Relaxed point defects in Zn2GeO4 (R-3)

Each is one defect in a periodic cell, named by the atoms that it adds and removes. Nearby atoms may have rearranged, and its site needn't be the most stable one. Unless it was free, the lattice is the bulk crystal's, which may come from another functional.

Li in place of one Zn atom (Ge12LiO48Zn23, charge +1), loosely relaxed in r2SCAN:
84
Lattice="7.1244 -4.1133 6.3438 -7.1244 -4.1133 6.3438 0 -8.2265 -6.3438" pbc="T T T"
O 2.322 -9.528 -3.971
O -2.147 -9.356 -4.047
O -0.003 -5.687 -3.918
Zn -1.764 -10.497 -2.459
Zn 2.874 -8.59 -2.377
Zn -1.102 -5.484 -2.39
Zn 1.046 -11.012 -0.854
Zn -2.889 -7.872 -0.765
Zn 1.827 -5.922 -0.757
O -2.14 -9.694 -0.715
O 2.144 -9.362 -0.716
O -0.141 -5.652 -0.671
Ge -1.742 -10.618 0.75
O -2.249 -4.147 0.738
Zn -4.306 -12.634 0.796
O -2.406 -12.253 0.752
O 0.007 -10.942 0.76
Ge 2.683 -8.729 0.822
O 2.6 -6.956 0.791
O -2.298 -6.921 0.796
Ge -1.166 -5.553 0.776
Zn -1.681 -2.297 0.793
O 4.499 -10.938 0.902
O -4.921 -10.791 0.928
O 0.255 -2.576 0.867
O 4.433 -9.417 1.028
O -2.085 -9.736 2.242
O -0.168 -5.675 2.231
O 1.995 -9.246 2.346
Zn 1.785 -5.957 2.324
Ge 1.211 -2.69 2.343
O 2.4 -12.293 2.391
Zn 0.987 -10.954 2.411
Ge -5.382 -9.956 2.424
O -4.716 -8.313 2.441
Zn -2.822 -7.919 2.365
O 2.298 -4.085 2.367
O -0.24 -13.74 2.508
Ge 4.107 -11.939 2.465
O 4.954 -5.556 2.514
O -4.754 -5.198 2.487
O 0.165 -2.677 3.769
O 4.632 -11.057 3.881
O -4.815 -10.825 3.873
O 4.746 -8.109 3.894
Zn -1.12 -5.541 3.931
Ge -4.172 -4.366 3.941
O -2.423 -4.099 3.858
Ge -1.189 -13.759 4.018
Zn -1.777 -10.583 3.959
Zn 2.853 -8.547 3.973
Ge 5.421 -6.477 3.963
O -2.339 -12.414 4.122
O 0.17 -10.92 4.148
O -2.391 -7.058 4.057
O 2.19 -6.689 4.079
O -0.213 -13.927 5.445
O 5.016 -5.568 5.433
O -4.71 -5.198 5.406
Zn 4.224 -3.784 5.439
O -2.203 -9.525 5.521
Ge -2.915 -7.885 5.52
Zn -5.933 -6.737 5.511
O -0.038 -5.572 5.537
Zn 1.7 -14.127 5.557
O 2.322 -12.28 5.589
Ge 1.218 -10.912 5.562
O 2.253 -9.469 5.558
O -4.649 -8.193 5.617
Ge 1.718 -5.848 5.554
O 2.37 -4.198 5.602
O -2.292 -7.129 7.001
O 2.183 -6.727 7.022
O 0.235 -10.874 7.054
Zn 2.946 -8.564 7.126
Zn -1.156 -5.506 7.127
Li -0.848 -13.898 7.15
Zn -1.475 -10.08 7.158
Zn -2.94 -7.806 8.699
Zn 1.679 -5.91 8.722
Zn 1.226 -10.913 8.755
O 0.051 -10.856 10.297
O -2.305 -6.924 10.276
O 2.323 -6.815 10.299

Li in place of one Zn atom (Ge12LiO48Zn23, charge +3), loosely relaxed in r2SCAN:
84
Lattice="7.1244 -4.1133 6.3438 -7.1244 -4.1133 6.3438 0 -8.2265 -6.3438" pbc="T T T"
O 2.309 -9.509 -4.013
O -0.075 -5.64 -4.007
Zn -1.791 -10.468 -2.524
Li -0.864 -5.04 -2.488
Zn 2.856 -8.634 -2.389
O -1.428 -6.739 -1.54
Zn 2.355 -5.922 -0.853
Zn 1.146 -10.945 -0.812
O -2.153 -9.671 -0.759
O 2.378 -9.424 -0.668
Zn -2.877 -7.866 -0.69
O -0.501 -6.106 -0.665
O -2.324 -4.191 0.592
O -2.387 -12.202 0.676
Ge -1.705 -10.573 0.716
Zn -1.591 -2.406 0.699
Zn -4.278 -12.617 0.782
O 4.659 -11.229 0.766
O 0.05 -10.858 0.755
Zn 5.913 -9.724 0.847
Ge 2.875 -8.549 0.795
O 4.631 -8.27 0.774
O 2.202 -6.89 0.786
O -4.947 -10.791 0.887
Ge -1.402 -5.648 0.917
O 0.298 -2.703 0.876
O -2.605 -6.915 0.988
Ge 3.647 -12.439 1.505
O -2.073 -9.72 2.219
O -0.266 -5.623 2.244
O 2.31 -9.31 2.283
Zn 1.058 -10.818 2.389
Ge -5.469 -10.003 2.385
Zn 1.689 -5.906 2.374
Ge 1.232 -2.692 2.375
O -0.286 -13.66 2.501
O -4.791 -8.37 2.533
Zn -2.918 -7.998 2.524
O -4.79 -5.242 2.524
O 2.311 -12.318 2.595
O 2.326 -4.077 2.555
O -4.953 -10.907 3.82
O 4.71 -8.133 3.792
O -2.459 -4.086 3.803
O 0.194 -2.614 3.82
Zn -1.721 -10.512 3.949
Ge 5.426 -6.528 3.879
Ge -1.262 -13.686 3.97
O -2.372 -12.32 4.022
Zn 2.857 -8.498 3.964
Zn -1.132 -5.489 4.011
Ge -4.201 -4.378 3.956
O 0.198 -10.807 4.114
O -2.245 -7.123 4.116
O 2.176 -6.622 4.145
Zn 4.497 -3.79 5.313
O -0.301 -13.871 5.445
O 5.111 -5.616 5.361
O -4.67 -5.245 5.424
O 2.349 -12.241 5.53
Ge 1.225 -10.864 5.547
O -2.45 -9.636 5.546
O 2.281 -9.442 5.529
Zn -5.935 -6.721 5.488
O 0.048 -5.317 5.549
Zn 1.657 -14.063 5.569
Ge -2.862 -7.874 5.579
O -4.617 -8.133 5.652
Ge 1.731 -5.867 5.666
O 2.629 -4.325 6.118
O 0.236 -10.854 7.015
O -2.236 -7.083 7.014
Zn -1.704 -10.602 7.09
O 2.024 -6.809 7.128
Zn -1.145 -5.455 7.107
Zn 2.859 -8.595 7.164
O 4.666 -5.531 8.46
Zn -2.887 -7.9 8.641
Zn 1.174 -10.938 8.72
O -2.075 -9.691 8.781
Zn 1.555 -5.97 8.837
O -2.368 -6.841 10.166
O 0.031 -11.114 10.302
O 2.199 -6.877 10.376

Li in place of one Zn atom (Ge12LiO48Zn23, charge +2, atomic moments summing to 0.8 μB), loosely relaxed in r2SCAN:
84
Lattice="7.1244 -4.1133 6.3438 -7.1244 -4.1133 6.3438 0 -8.2265 -6.3438" pbc="T T T"
O 2.291 -9.515 -4.02
O -0.073 -5.64 -4.01
Zn -1.809 -10.479 -2.528
Li -0.827 -4.985 -2.507
Zn 2.849 -8.635 -2.4
O -1.418 -6.723 -1.508
Zn 2.437 -5.914 -0.872
Zn 1.14 -10.948 -0.818
O -2.098 -9.646 -0.766
O 2.354 -9.423 -0.683
O -0.572 -6.034 -0.707
Zn -2.961 -7.927 -0.612
O -2.387 -12.199 0.628
O -2.339 -4.191 0.643
Ge -1.696 -10.581 0.705
O 4.609 -8.265 0.721
Zn -1.596 -2.406 0.695
Zn -4.277 -12.616 0.784
O 4.668 -11.24 0.768
O 0.056 -10.88 0.752
Ge 2.868 -8.543 0.774
O 2.173 -6.889 0.755
O -4.926 -10.782 0.893
Zn 5.905 -9.703 0.851
O 0.29 -2.737 0.873
O -2.587 -6.932 1
Ge -1.431 -5.63 0.984
Ge 3.642 -12.447 1.485
O -2.054 -9.719 2.203
O 2.3 -9.292 2.265
O -0.253 -5.642 2.26
Zn 1.06 -10.8 2.388
Ge -5.472 -9.993 2.377
Zn 1.714 -5.917 2.359
O 5.05 -5.579 2.448
Ge 1.232 -2.707 2.367
O -0.275 -13.677 2.504
Zn -2.918 -8.016 2.545
O -4.807 -5.233 2.527
O 2.308 -12.313 2.571
O -4.788 -8.365 2.552
O 2.332 -4.085 2.553
O -4.975 -10.906 3.823
O -2.454 -4.104 3.802
O 0.186 -2.632 3.81
Zn -1.72 -10.514 3.942
O 4.727 -8.14 3.873
Ge 5.418 -6.543 3.888
Ge -1.273 -13.676 3.958
O -2.379 -12.313 3.955
Zn 2.869 -8.501 3.956
Zn -1.112 -5.482 4.038
Ge -4.2 -4.385 3.96
O 0.196 -10.79 4.11
O -2.221 -7.12 4.122
O 2.169 -6.626 4.142
Zn 4.529 -3.782 5.309
O -0.325 -13.886 5.43
O 5.12 -5.609 5.366
O -4.677 -5.243 5.424
O 2.294 -12.261 5.535
Ge 1.21 -10.859 5.547
O -2.441 -9.627 5.538
O 2.309 -9.47 5.528
Zn -5.935 -6.729 5.482
Zn 1.62 -14.095 5.576
Ge -2.836 -7.86 5.59
O 0.066 -5.314 5.56
O -4.59 -8.116 5.686
Ge 1.745 -5.87 5.666
O 2.647 -4.334 6.113
O 0.22 -10.836 7.012
O -2.188 -7.091 7.026
Zn -1.723 -10.612 7.102
O 2.012 -6.813 7.129
Zn -1.133 -5.429 7.119
Zn 2.835 -8.598 7.162
O 4.649 -5.541 8.455
Zn -2.874 -7.906 8.643
Zn 1.166 -10.942 8.715
Zn 1.566 -5.971 8.849
O -2.388 -6.829 10.163
O 0.036 -11.089 10.302
O 2.23 -6.869 10.38

Li in place of one Zn atom (Ge24LiO96Zn47, charge -1), relaxed in r2SCAN:
168
Lattice="-7.1244 12.3398 0 7.1244 12.3398 0 0 8.2265 -12.6876" pbc="T T T"
O -2.46 12.3 -11.959
O 0.23 13.854 -12.024
O -2.378 17.567 -12.017
O 2.147 17.95 -12.031
Zn -1.726 14.094 -11.88
Zn 2.9 16.131 -11.894
O 4.826 16.404 -11.916
Zn 5.437 18.245 -11.878
Zn -1.17 19.123 -11.895
Zn -4.266 20.285 -11.876
O -2.363 20.654 -11.907
O 0.071 22.029 -11.898
Ge -1.686 22.284 -11.898
Ge 2.919 24.412 -11.9
O -2.315 25.943 -11.9
O 2.25 26.06 -11.898
Ge -1.225 27.344 -11.896
Zn -1.167 10.85 -11.803
O 4.74 21.641 -11.78
O -4.992 22.093 -11.772
O 0.259 30.314 -11.777
O -2.088 23.167 -10.425
O 2.361 23.627 -10.422
O -0.255 27.271 -10.423
Ge 1.662 10.632 -10.299
O -0.063 10.895 -10.267
O 2.378 12.257 -10.307
Zn 1.169 13.767 -10.309
O -4.821 16.498 -10.292
Zn -2.893 16.76 -10.31
Ge -5.893 17.9 -10.303
Zn 1.735 18.803 -10.32
O 4.861 19.19 -10.308
O -4.798 19.298 -10.302
O 2.449 20.599 -10.319
Ge 4.206 20.853 -10.286
Zn 1.188 22.061 -10.315
Zn -2.859 24.969 -10.316
Zn 1.694 26.994 -10.303
O -2.16 14.947 -10.187
O 2.392 15.336 -10.192
O -0.223 19.058 -10.189
O 2.211 9.754 -8.851
O 4.73 21.714 -8.861
O -6.901 17.95 -8.846
Li -1.176 10.882 -8.721
O -2.307 12.411 -8.746
O 0.09 13.936 -8.732
Ge -1.686 14.032 -8.728
Ge 2.922 16.182 -8.729
O 4.672 16.424 -8.739
O -2.326 17.719 -8.727
O 2.255 17.831 -8.73
Zn 5.392 18.233 -8.721
Ge -1.226 19.111 -8.729
Zn -4.227 20.265 -8.724
O -2.296 20.513 -8.739
Zn -1.681 22.35 -8.712
Zn 2.963 24.364 -8.71
Zn -1.174 27.31 -8.709
O 0.262 22.078 -8.606
O -2.362 25.751 -8.606
O 2.114 26.174 -8.598
O -2.12 14.927 -7.253
O 2.386 15.374 -7.253
O -0.252 19.04 -7.256
Zn 1.656 10.58 -7.167
Zn 1.172 13.812 -7.156
Zn -2.854 16.732 -7.152
Zn 1.7 18.801 -7.155
Zn 4.264 20.934 -7.178
O 2.462 12.371 -7.116
Ge 4.207 12.607 -7.133
Ge -5.428 14.724 -7.135
O -4.756 16.359 -7.122
Zn -5.948 17.891 -7.142
O 2.321 20.629 -7.112
Ge 1.239 22.022 -7.134
O -2.233 23.308 -7.132
O 2.309 23.435 -7.133
O -0.063 27.325 -7.129
O -0.233 10.898 -7.026
O 4.972 19.075 -7.011
O -4.744 19.451 -7.021
O 4.755 13.456 -5.673
O -4.977 13.842 -5.665
O 0.23 22.059 -5.673
O 0.069 5.586 -5.556
O -2.319 9.503 -5.559
O 2.258 9.612 -5.575
Ge -1.213 10.903 -5.586
Zn -1.683 14.114 -5.554
O 4.761 16.546 -5.568
Ge 5.433 18.178 -5.558
Ge -4.207 20.308 -5.565
O -2.454 20.532 -5.568
Zn -1.718 22.331 -5.551
Zn -4.221 12.017 -5.545
O -2.31 12.292 -5.5
Zn 5.958 15.015 -5.54
Zn 2.862 16.16 -5.547
Zn -1.176 19.076 -5.549
O 0.265 13.878 -5.436
O -2.37 17.524 -5.439
O 2.114 17.977 -5.439
O -2.11 6.711 -4.08
O 2.371 7.159 -4.091
O -0.265 10.82 -4.081
Zn 1.177 5.605 -3.977
Zn -2.849 8.533 -3.991
Zn 1.67 10.56 -3.999
Zn 4.23 12.665 -3.969
Ge 1.232 13.793 -3.964
Zn -5.403 14.691 -3.963
O -2.25 15.076 -3.964
O 2.327 15.194 -3.962
O -4.667 16.492 -3.951
Ge -2.917 16.72 -3.965
Ge 1.694 18.853 -3.964
O -0.066 19.098 -3.966
Zn 1.175 22.011 -3.97
O 2.307 12.393 -3.948
O 2.372 20.482 -3.943
O -4.761 11.236 -3.831
O 6.896 14.958 -3.827
O -2.147 23.179 -3.843
O 0.226 13.84 -2.505
O -2.374 17.567 -2.504
O 2.15 17.958 -2.504
Zn -1.685 5.896 -2.368
Zn 2.857 7.939 -2.38
Zn -1.181 10.856 -2.385
Ge -4.212 12.081 -2.373
O -2.463 12.309 -2.368
O 4.799 13.603 -2.378
O -4.88 13.727 -2.371
Zn -1.725 14.103 -2.38
Ge 5.893 15.003 -2.362
Zn 2.896 16.133 -2.372
O 4.818 16.404 -2.405
Zn -1.169 19.123 -2.377
O -2.366 20.654 -2.399
O 0.068 22.032 -2.381
Ge -1.691 22.285 -2.384
O 0.26 5.641 -2.267
O -2.373 9.297 -2.265
O 2.11 9.75 -2.28
O -0.277 2.595 -0.882
O 5.012 10.819 -0.91
O -4.759 11.273 -0.9
Ge 1.231 5.568 -0.793
O -2.251 6.847 -0.786
O 2.33 6.965 -0.799
Ge -2.916 8.493 -0.79
Ge 1.688 10.62 -0.802
O -0.072 10.867 -0.798
O 2.365 12.248 -0.793
Zn 4.265 12.637 -0.79
Zn 1.172 13.779 -0.797
Zn -5.459 14.672 -0.78
O -4.821 16.506 -0.791
Zn -2.897 16.771 -0.796
Zn 1.729 18.803 -0.794
O 2.457 20.604 -0.778
Zn 1.177 22.058 -0.799
O -2.143 14.953 -0.671
O 2.359 15.345 -0.673
O -0.223 19.072 -0.671

One interstitial Li atom (Ge12LiO48Zn24, charge +1), relaxed in r2SCAN:
85
Lattice="7.1244 -4.1133 6.3438 -7.1244 -4.1133 6.3438 0 -8.2265 -6.3438" pbc="T T T"
O -2.278 -9.665 -3.928
O 2.391 -9.483 -3.928
O -0.103 -5.533 -3.927
Zn -1.76 -10.642 -2.349
Zn 2.977 -8.548 -2.349
Zn -1.209 -5.494 -2.349
Zn 1.175 -10.864 -0.82
Zn -2.866 -7.922 -0.818
Zn 1.699 -5.904 -0.819
O -2.195 -9.769 -0.651
O 2.439 -9.361 -0.65
O -0.235 -5.555 -0.65
Li 0.027 -0.04 0.019
Zn -4.21 -12.664 0.803
O -2.346 -12.269 0.823
O 0.091 -10.849 0.778
Ge -1.667 -10.636 0.801
Zn 5.952 -9.664 0.804
Ge 2.927 -8.472 0.803
O 4.68 -8.242 0.827
O -2.312 -6.993 0.782
O 2.227 -6.845 0.783
Ge -1.249 -5.577 0.803
O -2.321 -4.171 0.827
Zn -1.732 -2.359 0.804
O 5.029 -11.436 0.893
O -5.296 -10.985 0.89
O 0.268 -2.253 0.887
O 2.525 -12.255 2.27
O -2.109 -9.788 2.283
O 2.415 -9.282 2.284
O -4.745 -8.407 2.267
O -0.293 -5.619 2.284
O 2.221 -4.027 2.262
Ge 4.281 -12.097 2.372
Zn 1.219 -10.826 2.354
Ge -5.491 -10.004 2.37
Zn -2.857 -7.983 2.355
Zn 1.643 -5.874 2.355
Ge 1.213 -2.581 2.368
O -0.204 -13.87 2.513
O 4.989 -5.584 2.513
O -4.779 -5.232 2.513
O 4.781 -11.225 3.83
O -4.986 -10.873 3.828
O 0.209 -2.586 3.827
Ge -1.209 -13.869 3.971
Zn -1.639 -10.579 3.987
Zn 2.86 -8.474 3.987
Ge 5.494 -6.455 3.971
Zn -1.215 -5.63 3.988
Ge -4.279 -4.36 3.971
O -2.219 -12.424 4.069
O 0.297 -10.835 4.058
O 4.749 -8.052 4.073
O -2.411 -7.175 4.058
O 2.117 -6.667 4.057
O -2.523 -4.204 4.072
O -0.263 -14.181 5.451
Zn 1.731 -14.1 5.538
O 2.325 -12.287 5.518
Ge 1.254 -10.88 5.538
O -4.675 -8.217 5.515
Ge -2.922 -7.985 5.539
Zn -5.947 -6.797 5.535
Ge 1.675 -5.818 5.539
O 5.298 -5.478 5.452
O -5.026 -5.021 5.452
O 2.358 -4.188 5.514
Zn 4.226 -3.792 5.54
O -2.225 -9.612 5.56
O 2.318 -9.465 5.56
O -0.083 -5.605 5.56
O 0.239 -10.899 6.991
O -2.434 -7.095 6.992
O 2.201 -6.687 6.991
Zn -1.695 -10.556 7.16
Zn 2.868 -8.535 7.161
Zn -1.165 -5.595 7.159
Zn 1.213 -10.966 8.689
Zn -2.973 -7.907 8.692
Zn 1.763 -5.817 8.691
O 0.107 -10.923 10.268
O -2.386 -6.97 10.269
O 2.283 -6.792 10.27
